Relaxed structures: CdTe/Cd0.9375Mg0.0625Te on Cd0.6875Mg0.3125Te(001)

Each layer is strained to the substrate's lattice, and an alloy is one quasirandom cell.

Bulk Cd0.9375Mg0.0625Te, strained in its (001) plane (Cd0.9375Mg0.0625Te), relaxed in r2SCAN+rVV10:
{"group": "P-4m2", "cell": {"a": 9.198, "c": 13.099}, "sites": [["Cd", "1a", 0, 0, 0], ["Cd", "1b", 0.5, 0.5, 0], ["Cd", "1d", 0, 0, 0.5], ["Cd", "2g", 0, 0.5, 0.5005], ["Cd", "2g", 0, 0.5, 0.9999], ["Cd", "8l", 0.2501, 0.2507, 0.7495], ["Mg", "1c", 0.5, 0.5, 0.5], ["Te", "4j", 0, 0.2501, 0.375], ["Te", "4j", 0, 0.2501, 0.8746], ["Te", "4k", 0.25, 0.5, 0.1251], ["Te", "4k", 0.2528, 0.5, 0.6233]]}

A superlattice of the two layers (47 Cd, 1 Mg and 48 Te atoms), relaxed in r2SCAN:
96
Lattice="9.198 0 0 0 9.198 0 0 0 39.3284" pbc="T T T"
Cd 0 0 0.821
Cd 4.599 0 0.821
Cd 0 4.599 0.821
Cd 4.599 4.599 0.821
Te 2.3 0 2.461
Te 6.899 0 2.461
Te 2.3 4.599 2.461
Te 6.899 4.599 2.461
Cd 2.299 2.3 4.101
Cd 6.899 2.3 4.101
Cd 2.299 6.899 4.101
Cd 6.899 6.899 4.101
Te 0 2.3 5.741
Te 4.599 2.3 5.741
Te 0 6.899 5.741
Te 4.599 6.899 5.741
Cd 0 0 7.381
Cd 4.599 0 7.381
Cd 0 4.599 7.381
Cd 4.599 4.599 7.381
Te 2.3 0 9.021
Te 6.899 0 9.021
Te 2.299 4.599 9.021
Te 6.899 4.599 9.021
Cd 2.299 2.3 10.66
Cd 6.899 2.3 10.66
Cd 2.3 6.899 10.66
Cd 6.899 6.899 10.66
Te 0 2.3 12.3
Te 4.599 2.3 12.3
Te 0 6.899 12.3
Te 4.599 6.899 12.3
Cd 0 0 13.94
Cd 4.599 0 13.94
Cd 0 4.599 13.94
Cd 4.599 4.599 13.94
Te 2.3 0 15.579
Te 6.899 0 15.579
Te 2.3 4.599 15.579
Te 6.899 4.599 15.579
Cd 2.3 2.3 17.22
Cd 6.899 2.3 17.22
Cd 2.3 6.899 17.217
Cd 6.899 6.899 17.217
Te 0 2.3 18.859
Te 4.599 2.3 18.859
Te 0 6.899 18.857
Te 4.599 6.899 18.857
Cd 0 4.601 20.496
Cd 4.599 4.601 20.496
Cd 0 9.196 20.496
Cd 4.599 9.196 20.496
Te 2.3 0.002 22.137
Te 6.899 0.001 22.136
Te 2.3 4.597 22.137
Te 6.899 4.598 22.136
Cd 2.3 2.3 23.78
Cd 6.899 2.3 23.777
Cd 2.3 6.899 23.775
Cd 6.899 6.899 23.773
Te 4.602 2.3 25.419
Te 9.196 2.3 25.419
Te -0.001 6.899 25.413
Te 4.6 6.899 25.413
Cd 4.606 4.601 27.056
Cd 9.191 4.601 27.056
Cd 4.606 9.196 27.056
Cd 9.191 9.196 27.056
Te 2.3 4.6 28.687
Te 6.899 4.628 28.711
Te 2.3 9.197 28.687
Te 6.899 9.169 28.711
Cd 2.3 2.3 30.323
Cd 6.899 2.299 30.315
Cd 2.3 6.899 30.33
Mg 6.899 6.898 30.323
Te 4.628 6.899 31.935
Te 9.169 6.899 31.935
Te 4.6 2.3 31.959
Te 9.197 2.3 31.959
Cd 4.601 4.606 33.589
Cd 9.196 4.606 33.589
Cd 4.601 9.191 33.589
Cd 9.196 9.191 33.589
Te 6.899 -0.001 35.233
Te 2.3 4.602 35.227
Te 6.899 4.6 35.233
Te 2.3 9.195 35.227
Cd 2.3 2.3 36.866
Cd 6.899 2.3 36.871
Cd 2.3 6.899 36.87
Cd 6.899 6.899 36.872
Te 0.001 2.3 38.509
Te 4.598 2.3 38.509
Te 0.001 6.899 38.511
Te 4.598 6.899 38.511
